Relaxed structures: AlAs0.8125P0.1875/Al0.75Ga0.25As on GaAs(001)

Each layer is strained to the substrate's lattice, and an alloy is one quasirandom cell.

A superlattice of the two layers (Al43As44Ga5P4), relaxed in r2SCAN:
96
Lattice="7.9917 0 0 0 7.9917 0 0 0 33.8262" pbc="T T T"
Al 3.996 -0.001 0.68
Al 0 4.007 0.693
Al 3.996 3.997 0.68
Al 0 7.981 0.692
As 2.003 4.007 2.105
As 5.988 4.007 2.104
As 2.003 7.981 2.104
As 5.989 7.981 2.104
Al 1.996 1.998 3.502
Al 5.996 1.998 3.502
Al 2.037 5.994 3.541
Al 5.955 5.994 3.541
As 0 1.998 4.925
As 3.996 1.998 4.906
As 0 5.994 4.924
P 3.996 5.994 4.906
Al 0 3.999 6.342
Al 3.996 4.038 6.276
Al 0 7.99 6.342
Al 3.996 7.95 6.275
As 2.022 4.002 7.725
As 5.969 4.002 7.725
As 2.023 7.986 7.725
As 5.969 7.986 7.725
Al 2.05 1.998 9.137
Al 5.942 1.998 9.137
Al 2.044 5.994 9.146
Al 5.947 5.994 9.146
As 0 1.998 10.509
P 3.996 1.998 10.511
As 0 5.995 10.508
P 3.996 5.994 10.513
Al 3.996 0.001 11.839
Al 3.996 3.996 11.838
Al 0 4.003 11.921
Al 0 7.985 11.923
As 2.024 4.006 13.296
As 5.967 4.006 13.296
As 2.025 7.983 13.298
As 5.966 7.983 13.298
Al 2.01 2 14.694
Al 5.981 2 14.694
Al 2.055 5.993 14.734
Al 5.937 5.993 14.734
As 0 1.998 16.096
As 3.996 1.994 16.118
As 0 5.994 16.091
P 3.996 5.994 16.117
Al 0 4 17.508
Ga 3.996 4.035 17.492
Al 3.996 7.947 17.49
Al 0 7.987 17.512
As 2.001 4.005 18.922
As 5.991 4.005 18.921
As 2.005 7.982 18.919
As 5.986 7.983 18.918
Al 2.007 1.996 20.328
Al 5.985 1.996 20.328
Al 1.997 5.995 20.346
Al 5.994 5.995 20.345
As 0 1.998 21.737
As 3.996 1.998 21.753
As 3.997 5.994 21.759
As 7.99 5.993 21.759
Al 0.001 0.006 23.166
Ga 3.997 0.002 23.178
Al 0.001 3.99 23.165
Ga 3.997 3.993 23.178
As 1.994 0.001 24.591
As 1.993 3.995 24.589
As 5.999 3.997 24.59
As 5.998 7.99 24.591
Al 2 2 26.002
Ga 5.991 1.999 26.008
Al 1.999 5.993 26.004
Al 5.991 5.992 26.009
As 0.004 1.997 27.422
As 3.992 1.994 27.424
As 0 5.994 27.42
As 3.994 5.998 27.424
Al 3.998 0 28.847
Al 7.991 0 28.838
Ga 3.997 3.994 28.84
Al 7.99 3.996 28.835
As 1.996 0.003 30.258
As 5.997 0.002 30.26
As 1.993 3.993 30.259
As 5.999 3.994 30.26
Al 1.994 1.998 31.68
Al 5.998 1.998 31.68
Al 1.998 5.994 31.671
Al 5.994 5.994 31.672
As 0 1.999 33.109
As 3.996 1.998 33.091
As 0 5.993 33.087
As 3.995 5.994 33.087
